Relaxed structures from a DFT study of interstitial H in amorphous In-Ga-Zn oxide (In:Ga:Zn = 2:1:3)

They can include metastable forms and reference structures, such as a clean host or a free molecule. Learned potentials proposed many of the starting structures, and made any amorphous part.

A periodic cell (Ga12HIn24O90Zn36, charge +1), relaxed in r2SCAN:
163
Lattice="12.7144 0 0 0 12.7144 0 0 0 12.7144" pbc="T T T"
O 1.745 3.289 0.1
Zn 10.195 11.009 0.111
O 12.156 11.248 0.325
Zn 7.767 9.219 0.544
O 9.109 0.024 0.579
Zn 12.627 9.292 0.648
O 11.834 1.51 0.656
O 5.85 0.293 1.015
Zn 9.903 1.856 0.982
Zn 5.225 11.204 0.955
In 3.444 4.213 1.111
O 2.296 5.995 1.056
Zn 4.676 7.414 1.086
Zn 10.098 7.448 1.127
O 1.786 9.317 1.068
Ga 0.15 0.007 1.21
O 1.923 0.553 1.233
O 9.651 9.438 1.25
O 6.613 7.821 1.3
Zn 0.221 2.992 1.351
O 11.689 4.549 1.375
In 7.154 5.79 1.403
Ga 0.399 5.958 1.416
O 12.054 7.583 1.515
O 7.08 10.646 1.703
O 5.086 5.502 1.797
O 9.034 6.021 2.159
In 7.588 12.677 2.159
O 4.308 10.491 2.547
Zn 2.477 1.466 2.937
O 9.734 2.318 2.896
In 2.598 9.252 2.944
O 12.29 12.486 2.945
O 6.921 1.772 3.024
O 3.593 3.301 2.975
O 4.392 7.897 3.029
O 0.953 2.755 3.121
In 10.44 4.464 3.085
In 6.126 9.227 3.051
O 0.507 5.681 3.293
In 9.388 10.037 3.391
Zn 10.695 0.73 3.456
Zn 12.172 7.77 3.547
Ga 4.879 6.163 3.56
O 9.128 12.142 3.566
O 7.988 8.568 3.706
Zn 5.138 2.255 3.867
In 2.07 4.506 3.93
O 3.929 0.782 3.974
Ga 8.064 2.616 4.134
O 1.275 8.205 4.099
O 6.545 5.996 4.245
O 10.733 6.38 4.17
In 8.58 6.67 4.343
O 11.062 9.235 4.297
O 8.695 4.352 4.436
O 2.162 10.816 4.442
O 6.229 10.763 4.504
In 4.199 11.551 4.459
Zn 12.709 2.51 4.805
O 3.649 5.606 4.754
In 0.42 11.99 4.779
O 11.259 3.68 4.953
O 1.254 1.152 5.343
O 11.259 0.391 5.378
O 6.196 2.972 5.371
In 12.088 5.637 5.596
O 8.62 1.804 5.731
O 1.073 4.359 5.808
O 8.932 10.403 5.796
Zn 6.317 4.838 5.91
In 1.495 9.098 5.945
In 9.253 12.478 5.854
Ga 7.069 10.442 6.08
Zn 3.854 6.903 6.172
O 8.908 7.433 6.301
O 3.542 8.757 6.319
In 10.471 8.842 6.28
O 0.012 10.627 6.285
In 9.553 3.813 6.388
O 12.554 7.495 6.518
O 4.457 11.268 6.496
Zn 6.703 1.736 6.797
O 7.205 12.262 6.854
Ga 1.88 1.595 6.987
O 5.491 6.259 7.065
Zn 11.531 1.074 7.155
O 7.886 4.903 7.192
O 3.029 3.007 7.289
O 6.437 9.23 7.295
Ga 2.018 4.508 7.377
O 10.985 5.097 7.366
O 2.713 6.186 7.672
In 7.31 7.26 7.696
Ga 4.602 9.605 7.657
H 7.406 12.137 7.799
O 10.433 2.616 7.916
Ga 4.173 12.404 7.873
O 9.944 12.682 7.909
O 2.403 0.155 8.008
O 0.309 1.883 8.004
Ga 12.588 10.392 8.095
O 5.145 1.232 8.19
O 1.243 9.153 8.19
O 10.892 9.623 8.204
In 0.665 7.003 8.452
O 7.661 2.108 8.571
Zn 11.921 3.653 8.65
Zn 7.267 4.091 8.823
O 0.819 4.788 8.787
Zn 10.031 5.947 8.774
Ga 9.349 1.495 8.855
Zn 3.991 2.682 9.024
In 4.423 6.171 9.023
O 4.62 11.035 9.003
O 8.918 7.539 9.185
O 4.216 8.417 9.157
Zn 1.107 0.687 9.421
O 5.381 4.067 9.361
O 12.447 11.688 9.357
O 11.589 6.932 9.615
Zn 10.467 11.764 9.569
Zn 6.367 0.997 9.669
O 6.296 6.88 9.686
Zn 2.474 9.106 9.728
O 8.756 4.767 10.024
O 2.384 2.424 10.122
In 10.457 8.706 10.086
O 7.487 12.208 10.094
O 1.667 7.412 10.329
O 10.072 0.944 10.487
Zn 7.668 10.466 10.601
O 11.982 3.468 10.699
In 1.377 4.185 10.82
O 3.398 5.208 10.793
Zn 5.4 8.559 10.83
Zn 4.06 11.518 10.755
In 7.972 6.649 10.914
O 9.688 10.558 10.895
O 2.262 10.585 10.96
Zn 0.391 11.109 11.204
O 0.666 0.501 11.287
O 4.275 0.633 11.324
Zn 5.18 4.423 11.285
Zn 12.667 7.368 11.268
Zn 11.735 1.633 11.354
O 7.014 1.904 11.405
O 7.353 8.809 11.388
O 12.101 9.174 11.415
Zn 8.432 0.447 11.54
Zn 8.013 3.605 11.503
Zn 2.582 6.632 11.884
In 2.438 1.412 12.041
In 10.884 4.806 12.026
O 9.812 6.697 12.042
O 4.907 10.324 12.019
O 6.867 5.169 12.134
O 0.186 5.691 12.122
O 4.052 7.84 12.114
Ga 5.52 1.478 12.442
Zn 3.102 9.602 12.476
O 4.666 3.082 12.611
O 9.493 3.38 12.642

A periodic cell (Ga12HIn24O90Zn36, charge +1), relaxed in HSE06:
163
Lattice="12.7144 0 0 0 12.7144 0 0 0 12.7144" pbc="T T T"
O 1.771 3.271 0.091
Zn 10.204 10.992 0.069
O 12.157 11.242 0.312
Zn 7.739 9.211 0.535
O 9.113 0.02 0.563
O 11.866 1.496 0.645
Zn 12.635 9.28 0.645
Zn 5.252 11.212 0.941
O 5.884 0.296 1.006
Zn 9.94 1.836 0.967
In 3.452 4.207 1.113
O 2.287 5.965 1.098
Zn 4.643 7.418 1.135
Zn 10.102 7.434 1.1
O 1.783 9.322 1.077
O 1.922 0.54 1.213
O 9.64 9.429 1.212
Ga 0.158 12.7 1.211
Zn 0.241 2.989 1.343
O 6.583 7.837 1.314
O 11.707 4.553 1.406
In 7.14 5.824 1.409
Ga 0.4 5.974 1.474
O 12.039 7.586 1.55
O 7.118 10.648 1.722
O 5.086 5.521 1.817
In 7.595 12.693 2.145
O 9.02 6.033 2.158
O 4.313 10.487 2.506
Zn 2.504 1.478 2.904
O 9.802 2.292 2.88
In 2.585 9.304 2.946
O 12.325 12.448 2.946
O 6.957 1.778 3.046
O 3.613 3.335 2.979
O 0.993 2.765 3.099
In 10.466 4.505 3.093
O 4.382 7.921 3.074
In 6.109 9.243 3.058
O 0.521 5.676 3.347
In 9.291 10.057 3.287
Zn 10.723 0.668 3.467
O 9.118 12.138 3.543
Ga 4.884 6.182 3.579
Zn 12.061 7.863 3.585
O 7.967 8.563 3.688
O 3.953 0.808 3.942
Zn 5.167 2.284 3.909
In 2.102 4.512 3.932
Ga 8.214 2.581 4.043
O 1.157 8.36 4.038
O 6.551 5.995 4.247
O 10.726 6.4 4.204
In 8.568 6.675 4.331
O 8.717 4.342 4.391
O 10.885 9.288 4.354
O 6.214 10.823 4.44
O 2.232 10.857 4.427
In 4.213 11.59 4.415
Zn 0.046 2.547 4.782
O 3.634 5.656 4.758
In 0.458 11.963 4.776
O 11.277 3.688 4.927
O 1.23 1.13 5.331
O 11.238 0.311 5.38
O 6.088 2.988 5.463
In 12.148 5.615 5.563
O 8.653 1.834 5.688
O 1.107 4.269 5.795
In 9.208 12.508 5.842
Zn 6.344 4.842 5.917
O 8.687 10.513 5.87
In 1.479 8.994 5.966
Zn 3.866 6.888 6.23
Ga 6.78 10.642 6.159
O 8.81 7.44 6.299
In 10.114 9.03 6.266
O 0.1 10.597 6.262
In 9.572 3.826 6.36
O 3.519 8.757 6.382
O 0.223 7.277 6.501
O 4.676 11.298 6.462
Zn 6.679 1.776 6.81
O 7.173 12.421 6.902
Ga 1.876 1.577 6.96
Zn 11.52 1.062 7.121
O 5.526 6.277 7.09
O 7.919 4.877 7.17
O 3.029 2.964 7.296
O 11.002 5.107 7.328
Ga 2.038 4.474 7.365
O 6.392 9.282 7.352
O 2.796 6.099 7.727
In 7.266 7.322 7.723
Ga 4.564 9.534 7.743
H 7.436 12.274 7.824
Ga 4.183 12.383 7.845
O 2.409 0.113 7.93
O 10.449 2.623 7.887
O 9.917 12.7 7.894
O 0.309 1.842 7.984
Ga 12.576 10.355 8.047
O 10.865 9.608 8.117
O 1.205 9.117 8.231
O 5.118 1.199 8.263
In 0.72 6.944 8.486
O 7.669 2.123 8.573
Zn 11.94 3.642 8.636
Zn 10.026 5.96 8.724
Ga 9.359 1.523 8.833
Zn 7.275 4.108 8.808
O 0.849 4.746 8.789
Zn 3.989 2.669 9.026
O 4.467 10.989 8.983
In 4.457 6.128 9.06
O 8.92 7.56 9.172
O 4.196 8.361 9.222
O 12.429 11.634 9.325
Zn 1.118 0.639 9.373
O 5.387 4.065 9.38
Zn 10.466 11.798 9.549
O 11.592 6.944 9.572
Zn 6.395 1.015 9.681
O 6.314 6.871 9.704
Zn 2.438 9.081 9.757
O 8.748 4.775 10.01
In 10.485 8.717 10.022
O 2.387 2.404 10.128
O 7.474 12.197 10.106
O 1.649 7.379 10.364
O 10.072 0.956 10.464
Zn 7.696 10.445 10.573
O 12.005 3.474 10.7
In 1.4 4.163 10.822
O 3.408 5.19 10.84
O 9.703 10.546 10.844
Zn 4.042 11.51 10.766
In 8.005 6.641 10.902
Zn 5.392 8.531 10.886
O 2.248 10.568 10.982
O 0.66 0.482 11.235
Zn 0.378 11.091 11.185
Zn 11.747 1.634 11.337
Zn 5.209 4.417 11.309
Zn 12.626 7.332 11.257
O 4.25 0.616 11.383
O 7.013 1.916 11.416
O 7.358 8.797 11.383
O 12.068 9.146 11.421
Zn 8.433 0.46 11.526
Zn 8.04 3.621 11.519
Zn 2.576 6.613 11.915
In 2.405 1.386 12.027
In 10.922 4.788 12.048
O 9.829 6.646 12.039
O 4.912 10.321 12.015
O 6.901 5.186 12.152
O 0.195 5.682 12.152
O 4.029 7.84 12.161
Ga 5.516 1.483 12.448
Zn 3.101 9.607 12.49
O 9.543 3.352 12.614
O 4.715 3.101 12.654

A periodic cell (Ga12In24O90Zn36), relaxed in r2SCAN:
162
Lattice="12.7144 0 0 0 12.7144 0 0 0 12.7144" pbc="T T T"
O 1.7 3.249 0.091
Zn 10.221 10.94 0.101
O 12.166 11.228 0.345
O 9.174 12.688 0.508
O 11.805 1.497 0.674
Zn 7.826 8.956 0.661
Zn 12.624 9.262 0.654
Zn 5.214 11.308 0.858
Zn 9.875 1.855 0.984
In 3.372 4.254 1.045
Zn 4.892 7.382 1.009
O 1.786 9.328 1.028
O 2.192 6.001 1.116
Zn 10.052 7.355 1.157
O 5.944 0.4 1.299
O 1.845 0.553 1.343
O 9.681 9.415 1.315
Ga 0.084 12.709 1.276
Zn 0.193 2.979 1.357
O 11.7 4.565 1.398
Ga 0.339 5.979 1.467
O 6.73 7.58 1.471
O 7.028 10.524 1.528
O 12.005 7.591 1.55
In 7.062 5.268 1.691
O 4.929 5.535 1.805
In 7.716 12.425 2.015
O 9.014 5.938 2.162
O 4.308 10.579 2.441
O 6.81 3.244 2.578
O 9.606 2.359 2.872
O 3.464 3.406 2.933
In 2.601 9.366 2.907
Zn 2.453 1.523 2.996
O 4.376 7.998 3.017
In 6.117 9.251 3.031
O 12.152 12.494 2.986
O 0.903 2.795 3.133
In 10.438 4.525 3.096
O 0.435 5.746 3.377
In 9.407 10.067 3.445
Ga 4.8 6.263 3.546
O 9.082 12.17 3.53
Zn 10.606 0.833 3.552
Zn 5.133 2.607 3.609
Zn 12.111 7.832 3.601
O 7.989 8.625 3.725
O 4.08 0.978 3.88
In 2.019 4.579 3.93
Ga 7.924 2.913 4.021
O 1.195 8.398 4.033
O 6.487 6.008 4.202
O 10.715 6.465 4.211
In 8.544 6.716 4.32
O 2.21 10.98 4.338
In 4.235 11.711 4.304
O 6.253 10.896 4.362
O 8.738 4.519 4.524
O 11.022 9.303 4.457
Zn 12.711 2.541 4.827
O 3.589 5.694 4.761
In 0.385 11.976 4.764
O 11.241 3.689 4.934
O 6.19 3.03 5.247
O 1.234 1.147 5.313
O 11.174 0.364 5.419
O 8.558 1.903 5.525
In 12.086 5.632 5.593
O 1.071 4.287 5.823
O 8.753 10.518 5.801
Zn 6.354 4.894 5.906
In 9.116 12.578 5.934
In 1.46 9.026 5.975
Ga 6.816 10.724 6.113
Zn 3.857 6.902 6.241
O 8.807 7.429 6.333
In 10.149 9.007 6.345
O 0.118 10.657 6.325
In 9.533 3.802 6.389
O 3.501 8.759 6.37
O 4.574 11.273 6.361
O 0.163 7.319 6.516
Zn 6.649 1.728 6.613
O 7.136 12.455 6.831
Ga 1.846 1.581 6.97
O 5.509 6.278 7.098
Zn 11.535 1.007 7.189
O 7.852 4.814 7.236
O 3.031 2.948 7.317
O 6.399 9.303 7.261
Ga 2.045 4.465 7.374
O 10.975 5.094 7.372
O 2.786 6.106 7.741
Ga 4.585 9.574 7.686
Ga 4.098 12.394 7.711
In 7.253 7.329 7.761
O 2.338 0.086 7.93
O 10.437 2.597 7.89
O 9.941 12.673 7.948
O 0.304 1.85 8.024
O 5.117 1.173 8.078
Ga 12.577 10.373 8.111
O 1.205 9.121 8.249
O 10.867 9.603 8.21
O 7.65 2 8.541
In 0.711 6.941 8.497
Zn 11.923 3.642 8.639
Zn 6.67 0.19 8.806
O 0.856 4.724 8.8
Zn 9.981 5.915 8.778
Ga 9.36 1.513 8.876
Zn 7.249 3.956 8.854
O 4.603 11.093 8.914
Zn 4.08 2.58 9.024
In 4.437 6.109 9.1
O 8.883 7.507 9.224
O 4.213 8.422 9.185
Zn 1.159 0.685 9.448
O 5.362 4.049 9.401
O 12.426 11.662 9.382
O 11.592 6.891 9.605
Zn 10.451 11.739 9.605
O 6.272 6.88 9.752
Zn 2.457 9.092 9.758
O 8.723 4.73 10.047
In 10.455 8.639 10.114
O 2.486 2.302 10.163
O 7.355 12.059 10.308
O 1.698 7.379 10.36
O 10.059 0.918 10.498
O 12.016 3.423 10.675
Zn 4.126 11.518 10.703
In 1.421 4.099 10.811
Zn 7.688 10.334 10.758
O 3.394 5.161 10.919
Zn 5.401 8.526 10.861
O 9.697 10.49 10.909
O 2.294 10.602 10.949
In 7.945 6.57 11.006
Zn 0.417 11.109 11.224
O 0.674 0.49 11.305
Zn 5.208 4.33 11.346
Zn 12.676 7.346 11.271
Zn 11.726 1.609 11.375
O 12.118 9.153 11.414
Zn 8.368 0.491 11.501
O 7.367 8.667 11.499
O 7.088 1.928 11.639
Zn 8.022 3.596 11.586
O 4.258 0.396 11.777
In 10.931 4.805 11.994
Zn 2.557 6.629 11.963
O 9.86 6.707 12.015
O 4.953 10.293 11.968
In 2.448 1.35 12.146
O 0.187 5.671 12.113
O 4.044 7.83 12.149
O 6.848 5.103 12.247
Zn 3.137 9.615 12.472
Ga 5.588 1.464 12.551
O 4.583 3 12.64
O 9.592 3.364 12.598

A periodic cell (Ga12HIn24O90Zn36, charge +1), relaxed in r2SCAN:
163
Lattice="12.7144 0 0 0 12.7144 0 0 0 12.7144" pbc="T T T"
O 1.747 3.259 0.107
Zn 10.192 10.986 0.116
O 12.146 11.226 0.324
O 9.157 0.001 0.612
Zn 12.623 9.28 0.648
O 11.82 1.502 0.652
Zn 7.787 9.165 0.66
O 6.01 0.202 0.857
Zn 5.327 11.136 0.871
Zn 9.908 1.849 1.008
In 3.44 4.172 1.121
O 2.291 5.963 1.112
O 1.783 9.3 1.059
O 1.866 0.524 1.205
Zn 4.627 7.365 1.159
Zn 10.109 7.424 1.15
Ga 0.106 12.703 1.218
Zn 0.205 2.983 1.329
O 9.675 9.42 1.28
O 11.688 4.547 1.398
In 7.143 5.767 1.434
Ga 0.392 5.948 1.445
O 6.571 7.791 1.359
O 12.062 7.58 1.541
O 5.082 5.461 1.83
O 7.095 10.611 1.825
O 9.03 6.008 2.169
In 7.62 12.679 2.155
O 4.314 10.404 2.403
Zn 2.434 1.524 2.857
O 9.75 2.315 2.913
In 2.59 9.207 2.933
O 6.942 1.77 3.011
O 3.582 3.381 3.038
O 12.268 12.475 2.959
O 0.941 2.789 3.101
In 10.444 4.467 3.106
O 4.346 7.839 3.086
In 6.1 9.144 3.115
O 0.478 5.708 3.333
O 4.044 0.748 3.43
In 9.394 10.027 3.417
Zn 10.672 0.711 3.509
Ga 4.854 6.1 3.6
Zn 12.177 7.763 3.581
O 9.11 12.125 3.592
O 8.01 8.539 3.697
Zn 5.136 2.238 3.87
In 2.055 4.55 3.95
Ga 8.088 2.613 4.119
O 1.292 8.206 4.148
O 10.722 6.384 4.198
In 4.155 11.601 4.203
O 6.522 5.985 4.288
O 11.079 9.242 4.331
O 8.69 4.361 4.439
In 8.566 6.646 4.361
O 2.199 10.82 4.427
O 5.883 10.426 4.738
Zn 0.001 2.514 4.786
O 3.623 5.634 4.834
In 0.418 11.985 4.784
O 11.265 3.677 4.966
O 1.285 1.158 5.294
O 11.231 0.33 5.402
O 6.167 2.943 5.382
In 12.083 5.629 5.616
O 8.681 1.863 5.723
O 1.073 4.348 5.827
O 8.898 10.361 5.802
Zn 6.297 4.809 5.942
In 9.158 12.472 5.889
In 1.51 9.082 5.993
H 5.563 12.428 6.136
O 4.559 12.467 6.087
Zn 3.867 6.959 6.211
Ga 7.059 10.466 6.156
O 8.897 7.4 6.321
In 10.43 8.826 6.288
O 0.086 10.636 6.307
In 9.542 3.81 6.404
O 3.594 8.859 6.42
O 12.589 7.47 6.538
O 7.095 12.335 6.513
Zn 6.759 1.64 6.741
Ga 1.836 1.621 6.966
Zn 11.479 1.072 7.144
O 5.489 6.286 7.107
O 7.862 4.891 7.218
O 3.019 2.993 7.317
Ga 2.04 4.518 7.381
O 10.979 5.089 7.381
O 6.473 9.242 7.432
O 2.734 6.198 7.701
In 7.335 7.219 7.737
Ga 4.065 12.531 7.844
O 10.415 2.616 7.948
Ga 4.661 9.37 7.857
O 9.918 12.668 7.921
O 2.284 0.126 7.957
O 0.268 1.896 7.974
Ga 12.584 10.38 8.103
O 1.232 9.126 8.229
O 10.897 9.593 8.192
O 5.085 1.238 8.376
O 7.647 2.07 8.538
In 0.657 6.974 8.477
Zn 11.926 3.643 8.652
O 4.452 11.004 8.738
Zn 7.255 4.032 8.837
O 0.833 4.774 8.796
Zn 10.031 5.904 8.815
Ga 9.332 1.48 8.864
Zn 3.974 2.692 9.087
In 4.437 6.114 9.078
O 8.927 7.512 9.214
O 4.183 8.342 9.323
Zn 1.042 0.694 9.401
O 5.372 4.083 9.393
O 12.412 11.667 9.364
Zn 6.446 0.865 9.616
O 11.585 6.899 9.639
Zn 10.43 11.75 9.579
O 6.3 6.877 9.74
Zn 2.407 9.07 9.803
O 8.747 4.739 10.034
O 2.35 2.403 10.131
In 10.473 8.688 10.083
O 7.388 12.121 10.323
O 1.65 7.363 10.365
O 10.023 0.92 10.506
Zn 4.102 11.466 10.629
O 11.975 3.457 10.707
Zn 7.681 10.377 10.696
In 1.373 4.169 10.839
O 3.401 5.181 10.86
O 9.695 10.518 10.902
In 7.993 6.615 10.95
Zn 5.439 8.466 10.964
O 2.28 10.601 10.964
Zn 0.388 11.111 11.204
O 0.618 0.492 11.262
O 4.215 0.541 11.349
Zn 5.192 4.383 11.334
Zn 12.647 7.336 11.301
Zn 11.691 1.619 11.352
O 7.006 1.915 11.364
O 12.121 9.156 11.408
Zn 8.014 3.58 11.52
O 7.4 8.722 11.503
Zn 8.394 0.447 11.616
Zn 2.571 6.614 11.932
O 4.95 10.29 11.909
In 2.401 1.361 12.033
In 10.889 4.783 12.046
O 9.839 6.667 12.065
O 6.87 5.146 12.167
O 0.197 5.666 12.152
O 4.021 7.838 12.2
Ga 5.511 1.421 12.371
Zn 3.124 9.638 12.495
O 4.657 3.018 12.628
O 9.494 3.364 12.659

A periodic cell (Ga12HIn24O90Zn36, charge +1), relaxed in HSE06:
163
Lattice="12.7144 0 0 0 12.7144 0 0 0 12.7144" pbc="T T T"
O 1.766 3.248 0.11
Zn 10.203 10.972 0.083
O 12.149 11.22 0.32
O 9.161 0.001 0.6
Zn 12.64 9.271 0.646
O 11.842 1.494 0.655
Zn 7.755 9.176 0.651
O 6.039 0.221 0.846
Zn 5.329 11.167 0.877
Zn 9.934 1.839 1.005
In 3.452 4.177 1.117
O 2.289 5.943 1.123
Zn 10.114 7.419 1.125
O 1.789 9.306 1.07
O 1.861 0.518 1.197
Zn 4.62 7.382 1.18
Ga 0.109 12.687 1.224
Zn 0.225 2.977 1.338
O 9.656 9.417 1.253
O 11.699 4.545 1.422
In 7.139 5.801 1.435
O 6.563 7.811 1.381
Ga 0.399 5.954 1.471
O 12.056 7.574 1.553
O 5.09 5.484 1.836
O 7.11 10.625 1.847
In 7.629 12.694 2.139
O 9.021 6.026 2.178
O 4.326 10.421 2.402
Zn 2.471 1.528 2.828
O 9.81 2.3 2.909
In 2.588 9.256 2.938
O 6.984 1.777 3.021
O 3.594 3.402 3.024
O 12.286 12.444 2.964
O 0.978 2.789 3.099
In 10.475 4.503 3.122
O 4.343 7.868 3.101
In 6.086 9.171 3.126
In 9.344 10.038 3.346
O 4.08 0.771 3.428
O 0.494 5.699 3.355
Zn 10.687 0.659 3.521
Ga 4.865 6.13 3.601
Zn 12.13 7.801 3.596
O 9.095 12.117 3.579
O 7.99 8.557 3.713
Zn 5.165 2.266 3.881
In 2.08 4.552 3.947
Ga 8.208 2.594 4.049
O 1.228 8.303 4.101
O 10.726 6.39 4.234
In 4.154 11.635 4.196
O 6.532 5.993 4.283
In 8.562 6.659 4.348
O 10.974 9.25 4.349
O 8.714 4.356 4.409
O 2.224 10.863 4.378
O 5.838 10.439 4.747
Zn 0.046 2.544 4.781
O 3.623 5.66 4.814
In 0.44 11.964 4.783
O 11.279 3.682 4.959
O 1.255 1.133 5.312
O 11.208 0.272 5.409
O 6.089 2.961 5.436
In 12.123 5.606 5.612
O 8.694 1.879 5.693
O 1.102 4.293 5.816
O 8.802 10.419 5.824
Zn 6.317 4.815 5.936
In 9.125 12.496 5.886
In 1.5 8.992 6.009
O 4.52 12.465 6.104
H 5.516 12.476 6.144
Zn 3.876 6.92 6.246
Ga 6.978 10.52 6.178
O 8.834 7.416 6.314
In 10.237 8.927 6.263
O 0.149 10.603 6.286
In 9.551 3.827 6.387
O 3.566 8.82 6.447
O 0.145 7.313 6.533
O 7.061 12.383 6.498
Zn 6.767 1.676 6.713
Ga 1.822 1.598 6.971
Zn 11.459 1.071 7.121
O 5.517 6.292 7.123
O 7.884 4.882 7.201
O 3.005 2.955 7.334
Ga 2.045 4.486 7.383
O 10.984 5.095 7.362
O 6.437 9.271 7.448
O 2.792 6.123 7.743
In 7.311 7.248 7.752
O 10.409 2.625 7.928
Ga 4.625 9.356 7.876
Ga 4.039 12.517 7.862
O 9.89 12.681 7.911
O 2.26 0.107 7.961
O 0.249 1.878 7.969
O 10.899 9.563 8.12
Ga 12.586 10.358 8.067
O 1.209 9.103 8.254
O 5.044 1.2 8.443
O 7.64 2.073 8.52
In 0.701 6.933 8.508
Zn 11.931 3.632 8.65
Ga 9.327 1.498 8.846
Zn 7.254 4.041 8.82
O 0.847 4.748 8.804
Zn 10.025 5.91 8.796
O 4.409 10.986 8.751
Zn 3.968 2.686 9.095
In 4.462 6.096 9.095
O 8.928 7.532 9.207
O 4.178 8.321 9.34
O 12.393 11.624 9.346
Zn 1.025 0.679 9.39
O 5.373 4.084 9.404
Zn 6.467 0.862 9.606
O 11.588 6.909 9.608
Zn 10.429 11.785 9.571
O 6.314 6.876 9.742
Zn 2.394 9.055 9.81
O 8.73 4.749 10.02
In 10.502 8.7 10.026
O 2.342 2.398 10.15
O 7.386 12.114 10.334
O 1.637 7.349 10.39
O 10.018 0.934 10.485
Zn 4.092 11.467 10.65
O 11.985 3.464 10.714
Zn 7.709 10.364 10.664
In 1.383 4.157 10.849
O 3.407 5.173 10.879
In 8.011 6.618 10.939
O 9.71 10.506 10.859
Zn 5.43 8.466 10.982
O 2.272 10.586 10.972
O 0.601 0.479 11.244
Zn 0.383 11.096 11.191
Zn 5.214 4.39 11.344
Zn 12.617 7.308 11.291
O 4.189 0.536 11.41
Zn 11.686 1.626 11.354
O 7.002 1.931 11.361
O 12.092 9.132 11.419
Zn 8.029 3.597 11.531
O 7.396 8.721 11.495
Zn 8.386 0.462 11.608
Zn 2.58 6.605 11.943
O 4.946 10.297 11.928
In 2.37 1.346 12.029
In 10.913 4.767 12.071
O 9.844 6.62 12.066
O 6.899 5.17 12.18
O 0.198 5.654 12.171
O 4.016 7.84 12.218
Ga 5.508 1.437 12.371
Zn 3.124 9.64 12.501
O 9.528 3.338 12.634
O 4.703 3.049 12.658

A periodic cell (Ga12HIn24O90Zn36, charge +1), relaxed in r2SCAN:
163
Lattice="12.7144 0 0 0 12.7144 0 0 0 12.7144" pbc="T T T"
O 1.757 3.249 0.138
Zn 10.199 11.029 0.145
O 9.538 3.514 0.155
O 12.158 11.229 0.376
O 9.113 0.027 0.607
Zn 7.704 9.209 0.58
O 11.845 1.513 0.736
Zn 12.66 9.276 0.656
Zn 9.903 1.855 1.015
Zn 5.235 11.2 1.006
O 5.8 0.302 1.07
In 3.474 4.215 1.063
O 2.32 5.997 1.096
Zn 10.117 7.469 1.085
O 1.817 9.274 1.051
Zn 4.608 7.406 1.169
O 9.616 9.431 1.241
O 1.91 0.486 1.322
Ga 0.123 12.699 1.293
Zn 0.251 2.993 1.414
O 11.787 4.598 1.433
O 6.544 7.873 1.424
In 7.138 5.851 1.481
Ga 0.451 5.997 1.524
O 12.063 7.589 1.552
O 7.137 10.646 1.819
O 5.076 5.504 1.863
In 7.568 0.033 2.149
O 9.05 6.107 2.156
O 4.263 10.495 2.562
O 9.73 2.339 2.94
O 3.616 3.236 2.894
Zn 2.501 1.393 2.996
O 6.964 1.874 2.997
In 10.417 4.495 3.04
In 2.545 9.279 2.955
O 12.216 12.461 3.01
O 4.323 7.895 3.117
In 6.074 9.217 3.144
O 1.003 2.699 3.161
In 9.196 10.143 3.293
O 0.649 5.647 3.392
Zn 10.64 0.733 3.542
Zn 11.979 7.975 3.548
Ga 4.896 6.174 3.62
O 9.021 12.227 3.627
Zn 5.172 2.302 3.66
O 7.947 8.612 3.861
In 2.171 4.389 3.967
O 1.086 8.355 4.027
O 3.972 0.838 4.139
Ga 8.101 2.678 4.156
O 10.781 6.441 4.151
O 6.59 6.045 4.26
O 10.863 9.406 4.293
O 8.714 4.438 4.426
In 8.65 6.736 4.391
O 2.12 10.827 4.51
O 6.137 10.796 4.519
In 4.136 11.555 4.476
Zn 0.002 2.497 4.818
O 3.713 5.522 4.811
In 0.302 11.917 4.846
O 11.303 3.72 4.882
O 6.114 3.012 5.299
O 1.174 1.069 5.382
In 12.291 5.644 5.424
O 11.157 0.35 5.458
O 8.676 1.994 5.795
O 1.151 4.201 5.829
Zn 6.384 4.853 5.924
In 1.476 9.033 5.955
O 8.731 10.589 5.962
In 9.08 12.637 5.966
Zn 3.87 6.835 6.221
Ga 6.85 10.691 6.191
In 10.286 9.232 6.29
O 12.573 10.491 6.303
Zn 5.919 1.509 6.395
In 9.647 3.914 6.365
O 9.073 7.462 6.441
O 3.52 8.682 6.352
O 0.245 7.312 6.496
O 4.437 11.2 6.526
O 6.997 12.53 6.744
Ga 1.816 1.539 7.014
O 5.554 6.277 7.083
Zn 11.498 1.118 7.177
O 7.93 4.903 7.21
O 11.128 5.168 7.234
O 6.418 9.286 7.326
O 3.047 2.87 7.356
Ga 2.058 4.394 7.417
H 7.945 2.075 7.5
O 2.824 6.04 7.725
In 7.296 7.334 7.73
Ga 4.58 9.521 7.698
Ga 3.973 12.289 7.905
O 2.234 0.03 8.008
O 9.914 0.067 8.004
O 0.279 1.889 8.046
O 10.446 2.727 7.979
O 5.035 1.099 8.124
Zn 10.218 6.526 8.138
O 1.287 9.195 8.219
Ga 12.588 10.364 8.151
O 10.836 9.682 8.286
O 7.743 2.037 8.472
In 0.833 6.959 8.457
Zn 6.669 0.149 8.723
Zn 11.908 3.774 8.691
O 0.875 4.746 8.833
Zn 7.275 4.097 8.853
Ga 9.49 1.604 9.027
O 4.639 11.014 9.03
Zn 4.041 2.57 9.117
In 4.478 6.096 9.074
O 8.939 7.55 9.19
O 4.237 8.371 9.202
O 5.383 4.019 9.374
O 12.428 11.675 9.401
Zn 1.051 0.707 9.479
O 11.673 7.047 9.47
Zn 10.431 11.7 9.547
O 6.34 6.847 9.709
Zn 2.502 9.12 9.771
O 2.393 2.346 10.168
O 8.643 4.559 10.16
In 10.472 8.671 10.2
O 7.466 12.089 10.195
O 1.74 7.401 10.338
O 10.08 0.961 10.62
O 11.996 3.451 10.743
Zn 7.717 10.345 10.653
Zn 4.149 11.485 10.812
In 1.415 4.132 10.858
O 3.433 5.158 10.873
In 8.069 6.505 10.871
Zn 5.454 8.456 10.886
O 9.716 10.538 10.949
O 2.305 10.59 11.001
Zn 12.707 7.339 11.213
Zn 0.415 11.099 11.24
Zn 5.257 4.382 11.317
O 0.659 0.473 11.354
O 4.226 0.569 11.42
Zn 11.766 1.627 11.443
O 7.402 8.698 11.443
O 12.161 9.151 11.441
Zn 8.364 0.44 11.558
O 7.117 1.911 11.579
Zn 8.018 3.582 11.727
Zn 2.597 6.608 11.909
O 9.93 6.744 11.965
In 2.434 1.351 12.124
In 10.952 4.813 12.061
O 0.244 5.695 12.117
O 4.988 10.28 12.075
O 6.863 5.229 12.226
O 4.079 7.806 12.156
Ga 5.556 1.43 12.382
Zn 3.157 9.583 12.491
O 4.696 3.045 12.613
